Relaxed structures: P41212 SiO2(001) on R-3m CaCN2(01-12)

3 cells of SiO2(001) on 4 of CaCN2(01-12), with [110] along [2-1-10]; the film is strained by +4.7% and +2.4% in the plane and −1.5% along its normal. The learned potential PET-MAD placed the film on the substrate, for up to three pairs of terminations. DFT then relaxed up to 6 Å on each side of the interface, with the rest of the substrate held and the rest of the film rigid, and the same atoms of each slab alone.

The interface (28 C, 28 Ca, 56 N, 66 O and 33 Si atoms), relaxed in r2SCAN+rVV10:
211
Lattice="-7.3338 0 0 -3.6669 -10.7578 0 0 0 51.2" pbc="T T F"
N -9.165 -9.076 6.61
N -5.499 -9.076 6.61
N -5.499 -3.697 6.61
N -1.832 -3.697 6.61
C -9.165 -10.236 6.975
C -5.498 -10.236 6.975
C -5.498 -4.857 6.975
C -1.831 -4.857 6.975
Ca -7.33 -7.609 7.052
Ca -3.663 -7.609 7.052
Ca -7.33 -2.231 7.052
Ca -3.663 -2.231 7.052
N -9.164 -6.033 7.365
N -5.497 -6.033 7.365
N -5.497 -0.655 7.365
N -1.83 -0.655 7.365
N -7.334 -7.792 9.452
N -3.667 -7.792 9.452
N -7.334 -2.413 9.452
N -3.667 -2.413 9.452
C -7.334 -8.927 9.913
C -3.667 -8.927 9.913
Ca -9.165 -6.234 9.872
Ca -5.499 -6.234 9.872
C -7.334 -3.548 9.913
C -3.667 -3.548 9.913
Ca -5.499 -0.855 9.872
Ca -1.832 -0.855 9.872
N -7.333 -10.062 10.374
N -3.666 -10.062 10.374
N -7.333 -4.683 10.374
N -3.666 -4.683 10.374
N -9.167 -6.558 12.332
N -5.5 -6.558 12.332
N -5.5 -1.179 12.332
N -1.833 -1.179 12.332
Ca -7.334 -10.378 12.816
Ca -3.667 -10.378 12.816
C -9.167 -7.689 12.816
C -5.5 -7.689 12.816
Ca -7.334 -5 12.816
Ca -3.667 -5 12.816
C -5.5 -2.31 12.816
C -1.833 -2.31 12.816
N -9.167 -8.82 13.301
N -5.5 -8.82 13.301
N -5.5 -3.441 13.301
N -1.833 -3.441 13.301
N -7.334 -10.687 15.252
N -3.667 -10.687 15.252
N -7.334 -5.308 15.252
N -3.667 -5.308 15.252
Ca -9.167 -9.129 15.736
Ca -5.5 -9.129 15.736
C -7.334 -6.439 15.736
C -3.667 -6.439 15.736
Ca -5.5 -3.75 15.736
Ca -1.833 -3.75 15.736
C -7.334 -1.06 15.736
C -3.667 -1.06 15.736
N -7.334 -7.57 16.22
N -3.667 -7.57 16.22
N -7.334 -2.191 16.22
N -3.667 -2.191 16.22
N -9.167 -9.437 18.171
N -5.5 -9.437 18.171
N -5.5 -4.058 18.171
N -1.833 -4.058 18.171
C -9.167 -10.568 18.655
C -5.5 -10.568 18.655
Ca -7.334 -7.879 18.655
Ca -3.667 -7.879 18.655
C -5.5 -5.189 18.655
C -1.834 -5.189 18.655
Ca -7.334 -2.5 18.655
Ca -3.667 -2.5 18.655
N -9.167 -6.32 19.139
N -5.5 -6.32 19.139
N -5.5 -0.941 19.139
N -1.833 -0.941 19.139
N -7.326 -8.182 21.095
N -3.67 -8.185 21.077
N -7.357 -2.795 21.1
N -3.657 -2.829 21.132
Ca -5.48 -6.548 21.515
C -7.401 -3.941 21.54
C -7.32 -9.313 21.578
C -3.699 -9.299 21.594
Ca -9.177 -6.67 21.579
C -3.589 -3.951 21.635
Ca -5.513 -1.226 21.592
Ca -1.844 -1.233 21.57
N -7.441 -5.086 21.979
N -7.325 -10.442 22.06
N -3.714 -10.412 22.113
N -3.528 -5.071 22.138
N -5.506 -6.959 23.777
N -5.487 -3.692 24.018
N -5.596 -1.248 24.017
C -5.541 -2.486 24.059
N -1.797 -1.622 24.096
C -5.525 -8.087 24.276
Ca -7.202 -5.318 24.395
N -9.219 -6.911 24.526
Ca -7.312 -10.743 24.579
Ca -3.719 -10.626 24.584
Ca -3.962 -5.345 24.654
N -5.538 -9.2 24.765
C -1.623 -2.568 24.811
C -9.248 -7.985 25.079
N -1.423 -3.579 25.523
N -9.309 -9.138 25.559
O -5.738 -5.461 26.074
O -4.089 -0.255 26.701
Si -8.934 -10.053 27.05
Si -1.39 -3.531 27.271
O -6.716 -0.071 27.341
Si -6.328 -5.609 27.519
O -2.917 -3.974 27.649
O -6.973 -7.08 27.753
O -7.596 -4.569 27.769
O -1.052 -2.039 27.814
O -8.686 -9.012 28.27
Si -7.328 -1.02 28.532
O -5.117 -5.376 28.577
Si -7.455 -8.145 28.859
Si -3.723 -4.646 28.908
O -6.16 -1.925 29.203
O -6.208 -9.064 29.291
O -2.659 -5.722 29.456
O -0.703 -0.119 29.678
O -4.118 -3.521 29.984
O -8.009 -7.363 30.159
Si -5.226 -9.692 30.401
Si -5.239 -2.445 30.431
Si -8.932 -6.126 30.6
O -4.221 -8.537 30.97
O -7.966 -4.894 30.977
O -4.348 -1.229 30.968
O -6.121 -10.287 31.624
O -6.185 -3.061 31.597
O -2.489 -6.581 31.856
Si -3.72 -7.561 32.178
Si -7.387 -3.975 32.178
Si -3.72 -0.389 32.178
O -8.618 -10.218 32.662
O -4.951 -6.632 32.662
O -1.284 -3.046 32.662
O -3.188 -8.494 33.386
O -6.855 -4.908 33.386
O -3.188 -1.322 33.386
Si -9.568 -9.707 33.866
Si -5.901 -6.121 33.866
Si -2.234 -2.535 33.866
O -6.869 -7.328 34.339
O -3.202 -3.742 34.339
O -6.869 -0.156 34.339
O -8.622 -9.198 35.076
O -4.955 -5.612 35.076
O -1.288 -2.026 35.076
Si -7.395 -8.257 35.553
Si -3.728 -4.671 35.553
Si -7.395 -1.085 35.553
O -6.163 -9.186 36.036
O -2.496 -5.6 36.036
O -6.163 -2.014 36.036
O -7.927 -7.324 36.761
O -4.26 -3.738 36.761
O -0.593 -0.152 36.761
Si -5.215 -9.698 37.242
Si -8.882 -6.112 37.242
Si -5.215 -2.526 37.242
O -4.249 -8.49 37.716
O -7.916 -4.904 37.716
O -4.249 -1.318 37.716
O -6.159 -10.205 38.452
O -2.492 -6.619 38.452
O -6.159 -3.033 38.452
Si -3.72 -7.561 38.93
Si -7.387 -3.975 38.93
Si -3.72 -0.389 38.93
O -8.618 -10.218 39.414
O -4.951 -6.632 39.414
O -1.284 -3.046 39.414
O -3.173 -8.481 40.142
O -6.84 -4.895 40.142
O -3.173 -1.31 40.142
Si -9.526 -9.67 40.633
Si -5.859 -6.084 40.633
Si -2.193 -2.498 40.633
O -6.781 -7.279 41.191
O -3.114 -3.693 41.191
O -6.781 -0.107 41.191
O -8.561 -9.125 41.802
O -4.894 -5.539 41.802
O -1.227 -1.953 41.802
Si -7.407 -8.157 42.382
Si -3.74 -4.571 42.382
Si -7.407 -0.985 42.382
O -6.214 -9.031 43.025
O -2.547 -5.445 43.025
O -6.214 -1.859 43.025
O -8.092 -7.216 43.503
O -4.425 -3.63 43.503
O -0.758 -0.044 43.503
Si -5.947 -10.402 43.814
Si -9.614 -6.815 43.814
Si -5.947 -3.23 43.814
O -3.311 -7.616 44.576
O -6.978 -4.03 44.576
O -3.311 -0.444 44.576

The strained slab of P41212 SiO2(001) alone (66 O and 33 Si atoms), relaxed in r2SCAN+rVV10:
99
Lattice="-7.3338 0 0 -3.6669 -10.7578 0 0 0 32" pbc="T T F"
O -7.322 -4.263 6.908
Si -6.434 -5.055 8.079
O -4.825 -4.892 8.087
O -2.445 -3.741 8.139
Si -8.194 -3.446 8.076
O -0.687 -1.844 8.123
Si -8.535 -10.351 8.234
O -8.186 -8.792 8.191
O -6.719 -6.641 8.177
O -10.134 -10.473 8.277
O -3.882 -0.743 8.282
Si -7.327 -7.783 9.139
Si -3.634 -4.35 9.062
Si -7.352 -0.788 9.142
O -7.268 -4.207 9.239
O -6.209 -8.636 9.899
O -2.897 -5.473 9.963
O -4.721 -10.737 10.054
O -4.385 -3.39 10.1
O -6.36 -1.576 10.11
O -8.291 -7.161 10.251
Si -5.355 -9.538 10.925
Si -9.101 -5.99 10.999
Si -5.3 -2.406 10.968
O -4.217 -8.569 11.546
O -8.07 -4.921 11.602
O -4.253 -1.359 11.578
O -6.243 -10.179 12.122
O -6.131 -3.17 12.136
O -2.525 -6.632 12.263
Si -3.726 -7.567 12.732
Si -7.393 -3.981 12.732
Si -3.726 -0.395 12.732
O -8.624 -10.224 13.216
O -4.957 -6.638 13.216
O -1.29 -3.052 13.216
O -3.194 -8.5 13.94
O -6.861 -4.914 13.94
O -3.194 -1.328 13.94
Si -9.574 -9.713 14.42
Si -5.907 -6.127 14.42
Si -2.24 -2.541 14.42
O -6.875 -7.334 14.893
O -3.208 -3.748 14.893
O -6.875 -0.162 14.893
O -8.628 -9.204 15.629
O -4.961 -5.618 15.629
O -1.294 -2.032 15.629
Si -7.401 -8.263 16.107
Si -3.734 -4.677 16.107
Si -7.401 -1.091 16.107
O -6.169 -9.192 16.59
O -2.502 -5.606 16.59
O -6.169 -2.02 16.59
O -7.933 -7.33 17.315
O -4.266 -3.744 17.315
O -0.599 -0.158 17.315
Si -5.221 -9.704 17.796
Si -8.888 -6.117 17.796
Si -5.221 -2.532 17.796
O -4.255 -8.495 18.27
O -7.922 -4.91 18.27
O -4.255 -1.324 18.27
O -6.166 -10.211 19.006
O -2.499 -6.625 19.006
O -6.165 -3.039 19.006
Si -3.726 -7.567 19.483
Si -7.393 -3.981 19.483
Si -3.726 -0.395 19.483
O -8.624 -10.224 19.968
O -4.957 -6.638 19.968
O -1.29 -3.052 19.968
O -3.179 -8.487 20.695
O -6.846 -4.901 20.695
O -3.179 -1.315 20.695
Si -9.533 -9.675 21.186
Si -5.866 -6.09 21.186
Si -2.199 -2.504 21.186
O -6.787 -7.285 21.744
O -3.12 -3.699 21.744
O -6.787 -0.113 21.744
O -8.567 -9.131 22.355
O -4.9 -5.545 22.355
O -1.233 -1.959 22.355
Si -7.413 -8.163 22.935
Si -3.747 -4.577 22.935
Si -7.413 -0.991 22.935
O -6.221 -9.037 23.578
O -2.554 -5.451 23.578
O -6.221 -1.865 23.578
O -8.098 -7.222 24.057
O -4.431 -3.636 24.057
O -0.764 -0.05 24.057
Si -5.953 -10.407 24.368
Si -9.62 -6.821 24.368
Si -5.953 -3.236 24.368
O -3.317 -7.622 25.13
O -6.984 -4.036 25.13
O -3.317 -0.45 25.13

The interface (28 C, 28 Ca, 56 N, 66 O and 33 Si atoms), relaxed in r2SCAN+rVV10:
211
Lattice="-7.3338 0 0 -3.6669 -10.7578 0 0 0 51.2" pbc="T T F"
N -9.165 -9.076 6.665
N -5.499 -9.076 6.665
N -5.499 -3.697 6.665
N -1.832 -3.697 6.665
C -9.165 -10.236 7.03
C -5.498 -10.236 7.03
C -5.498 -4.857 7.03
C -1.831 -4.857 7.03
Ca -7.33 -7.609 7.107
Ca -3.663 -7.609 7.107
Ca -7.33 -2.231 7.107
Ca -3.663 -2.231 7.107
N -9.164 -6.033 7.42
N -5.497 -6.033 7.42
N -5.497 -0.655 7.42
N -1.83 -0.655 7.42
N -7.334 -7.792 9.507
N -3.667 -7.792 9.507
N -7.334 -2.413 9.507
N -3.667 -2.413 9.507
Ca -9.165 -6.234 9.927
Ca -5.499 -6.234 9.927
Ca -5.499 -0.855 9.927
Ca -1.832 -0.855 9.927
C -7.334 -8.927 9.968
C -3.667 -8.927 9.968
C -7.334 -3.548 9.968
C -3.667 -3.548 9.968
N -7.333 -10.062 10.429
N -3.666 -10.062 10.429
N -7.333 -4.683 10.429
N -3.666 -4.683 10.429
N -9.167 -6.558 12.387
N -5.5 -6.558 12.387
N -5.5 -1.179 12.387
N -1.833 -1.179 12.387
Ca -7.334 -10.378 12.871
Ca -3.667 -10.378 12.871
C -9.167 -7.689 12.871
C -5.5 -7.689 12.871
Ca -7.334 -5 12.871
Ca -3.667 -5 12.871
C -5.5 -2.31 12.871
C -1.833 -2.31 12.871
N -9.167 -8.82 13.355
N -5.5 -8.82 13.355
N -5.5 -3.441 13.355
N -1.833 -3.441 13.355
N -7.334 -10.687 15.306
N -3.667 -10.687 15.306
N -7.334 -5.308 15.306
N -3.667 -5.308 15.306
Ca -9.167 -9.129 15.791
Ca -5.5 -9.129 15.791
C -7.334 -6.439 15.791
C -3.667 -6.439 15.791
Ca -5.5 -3.75 15.791
Ca -1.833 -3.75 15.791
C -7.334 -1.06 15.791
C -3.667 -1.06 15.791
N -7.334 -7.57 16.275
N -3.667 -7.57 16.275
N -7.334 -2.191 16.275
N -3.667 -2.191 16.275
N -9.167 -9.437 18.226
N -5.5 -9.437 18.226
N -5.5 -4.058 18.226
N -1.833 -4.058 18.226
C -9.167 -10.568 18.71
C -5.5 -10.568 18.71
Ca -7.334 -7.879 18.71
Ca -3.667 -7.879 18.71
C -5.5 -5.189 18.71
C -1.834 -5.189 18.71
Ca -7.334 -2.5 18.71
Ca -3.667 -2.5 18.71
N -9.167 -6.32 19.194
N -5.5 -6.32 19.194
N -5.5 -0.941 19.194
N -1.833 -0.941 19.194
N -7.3 -8.156 21.13
N -3.671 -8.202 21.144
N -3.683 -2.852 21.169
N -7.354 -2.815 21.162
C -7.34 -9.277 21.625
Ca -9.161 -6.542 21.571
Ca -5.53 -1.213 21.573
C -3.681 -9.316 21.671
Ca -5.466 -6.631 21.665
C -3.71 -3.95 21.725
C -7.283 -3.93 21.674
Ca -1.858 -1.233 21.661
N -7.369 -10.402 22.122
N -3.7 -10.43 22.191
N -7.221 -5.048 22.182
N -3.732 -5.054 22.272
N -9.142 -7.126 23.747
N -5.386 -1.75 23.876
N -1.952 -1.357 24.094
C -9.214 -8.224 24.291
C -1.891 -2.571 24.334
N -5.457 -6.981 24.472
N -1.827 -3.761 24.54
Ca -3.816 0.001 24.512
Ca -7.381 -5.284 24.652
C -5.405 -2.647 24.67
Ca -3.3 -5.548 24.783
Ca -0.042 -0.104 24.783
N -9.285 -9.305 24.858
C -5.739 -7.985 25.065
N -6.018 -9.072 25.639
N -5.477 -3.521 25.571
O -8.761 -6.129 26.144
O -6.925 -1.354 26.495
Si -6.154 -2.622 27.002
Si -6.534 -9.209 27.31
O -7.075 -10.756 27.444
Si -8.837 -6.939 27.488
O -3.041 -7.512 27.65
O -7.075 -3.809 27.64
O -7.696 -8.139 27.654
O -4.889 -2.183 27.977
O -5.189 -9.025 28.186
Si -3.878 -1.089 28.617
O -8.601 -5.872 28.7
Si -3.865 -8.309 28.796
Si -7.509 -4.701 28.918
O -2.605 -1.903 29.211
O -6.156 -5.474 29.338
O -10.148 -9.357 29.407
O -4.507 -0.221 29.832
O -4.389 -7.349 29.973
O -8.114 -3.715 30.033
Si -9.047 -9.79 30.505
Si -5.307 -6.149 30.515
Si -1.736 -2.487 30.457
O -8.064 -8.591 30.998
O -4.306 -5.011 31.031
O -0.739 -1.325 30.976
O -2.695 -3.023 31.648
O -6.292 -6.695 31.676
O -9.884 -10.328 31.774
Si -7.499 -7.623 32.203
Si -3.832 -4.037 32.203
Si -0.166 -0.451 32.203
O -5.064 -10.28 32.688
O -8.73 -6.694 32.688
O -5.064 -3.108 32.688
O -6.968 -8.556 33.411
O -3.301 -4.97 33.411
O -6.968 -1.384 33.411
Si -6.014 -9.769 33.891
Si -2.347 -6.183 33.891
Si -6.014 -2.597 33.891
O -3.314 -7.39 34.364
O -6.981 -3.804 34.364
O -3.314 -0.218 34.364
O -5.068 -9.261 35.101
O -8.735 -5.675 35.101
O -5.068 -2.089 35.101
Si -3.841 -8.32 35.578
Si -7.508 -4.734 35.578
Si -3.841 -1.148 35.578
O -9.942 -9.248 36.061
O -6.275 -5.662 36.061
O -2.608 -2.076 36.061
O -4.372 -7.386 36.786
O -8.039 -3.8 36.786
O -4.372 -0.214 36.786
Si -8.995 -9.76 37.267
Si -5.328 -6.174 37.267
Si -1.661 -2.588 37.267
O -8.028 -8.552 37.741
O -4.361 -4.966 37.741
O -0.694 -1.38 37.741
O -9.939 -10.268 38.477
O -6.272 -6.682 38.477
O -2.605 -3.096 38.477
Si -7.499 -7.623 38.955
Si -3.832 -4.037 38.955
Si -0.166 -0.451 38.955
O -5.064 -10.28 39.439
O -8.73 -6.694 39.439
O -5.064 -3.108 39.439
O -6.976 -8.563 40.164
O -3.309 -4.977 40.164
O -6.976 -1.391 40.164
Si -5.987 -9.746 40.651
Si -2.32 -6.16 40.651
Si -5.987 -2.575 40.651
O -3.236 -7.388 41.165
O -6.903 -3.802 41.165
O -3.236 -0.216 41.165
O -5.062 -9.186 41.847
O -8.729 -5.6 41.847
O -5.062 -2.014 41.847
Si -3.86 -8.26 42.375
Si -7.526 -4.674 42.375
Si -3.86 -1.088 42.375
O -10.048 -9.246 42.956
O -6.381 -5.66 42.956
O -2.715 -2.074 42.956
O -4.397 -7.238 43.51
O -8.064 -3.652 43.51
O -4.397 -0.066 43.51
Si -8.66 -9.357 43.751
Si -4.993 -5.771 43.751
Si -1.326 -2.185 43.751
O -7.985 -8.234 44.507
O -4.318 -4.648 44.507
O -0.651 -1.062 44.507

The strained slab of P41212 SiO2(001) alone (66 O and 33 Si atoms), relaxed in r2SCAN+rVV10:
99
Lattice="-7.3338 0 0 -3.6669 -10.7578 0 0 0 32" pbc="T T F"
O -7.419 -7.959 6.96
Si -6.53 -8.753 8.133
O -4.93 -8.556 8.138
Si -8.29 -7.14 8.124
O -6.827 -10.333 8.248
O -2.548 -7.419 8.175
O -8.151 -5.529 8.178
O -6.699 -3.358 8.185
Si -6.34 -1.801 8.22
O -7.344 -0.668 8.213
O -4.746 -1.674 8.284
Si -3.714 -8.075 9.103
Si -7.42 -4.457 9.142
Si -3.764 -0.732 9.193
O -7.36 -7.885 9.289
O -2.667 -1.687 9.855
O -10.276 -9.163 10.001
O -6.303 -5.233 9.969
O -4.424 -7.08 10.154
O -8.403 -3.701 10.168
O -4.65 -0.107 10.376
Si -1.776 -2.466 10.947
Si -9.168 -9.676 11.05
Si -5.372 -6.073 10.964
O -8.158 -8.585 11.635
O -4.345 -5.016 11.594
O -0.672 -1.446 11.553
O -6.271 -6.786 12.113
O -2.667 -3.081 12.155
O -9.952 -10.288 12.311
Si -7.498 -7.632 12.75
Si -3.831 -4.046 12.75
Si -0.164 -0.46 12.75
O -5.062 -10.288 13.235
O -8.729 -6.703 13.235
O -5.062 -3.117 13.235
O -6.966 -8.565 13.958
O -3.299 -4.979 13.958
O -6.966 -1.393 13.958
Si -6.012 -9.777 14.438
Si -2.345 -6.191 14.438
Si -6.012 -2.606 14.438
O -3.313 -7.398 14.911
O -6.98 -3.813 14.911
O -3.313 -0.227 14.911
O -5.066 -9.269 15.648
O -8.733 -5.683 15.648
O -5.066 -2.097 15.648
Si -3.839 -8.328 16.126
Si -7.506 -4.742 16.126
Si -3.839 -1.156 16.126
O -9.941 -9.257 16.608
O -6.274 -5.671 16.608
O -2.607 -2.085 16.608
O -4.371 -7.395 17.334
O -8.037 -3.809 17.334
O -4.371 -0.223 17.334
Si -8.993 -9.768 17.814
Si -5.326 -6.182 17.814
Si -1.659 -2.596 17.814
O -8.027 -8.56 18.288
O -4.36 -4.974 18.288
O -0.693 -1.388 18.288
O -9.937 -10.276 19.025
O -6.27 -6.69 19.025
O -2.603 -3.104 19.025
Si -7.498 -7.632 19.502
Si -3.831 -4.046 19.502
Si -0.164 -0.46 19.502
O -5.062 -10.288 19.986
O -8.729 -6.703 19.986
O -5.062 -3.117 19.986
O -6.975 -8.571 20.711
O -3.308 -4.985 20.711
O -6.975 -1.399 20.711
Si -5.986 -9.755 21.198
Si -2.319 -6.169 21.198
Si -5.986 -2.583 21.198
O -3.235 -7.396 21.712
O -6.902 -3.81 21.712
O -3.235 -0.224 21.712
O -5.061 -9.194 22.394
O -8.727 -5.608 22.394
O -5.06 -2.022 22.394
Si -3.858 -8.268 22.922
Si -7.525 -4.682 22.922
Si -3.858 -1.096 22.922
O -10.047 -9.254 23.503
O -6.38 -5.668 23.503
O -2.713 -2.082 23.503
O -4.396 -7.247 24.057
O -8.063 -3.661 24.057
O -4.396 -0.075 24.057
Si -8.658 -9.365 24.299
Si -4.991 -5.779 24.299
Si -1.324 -2.193 24.299
O -7.983 -8.242 25.054
O -4.316 -4.656 25.054
O -0.649 -1.07 25.054
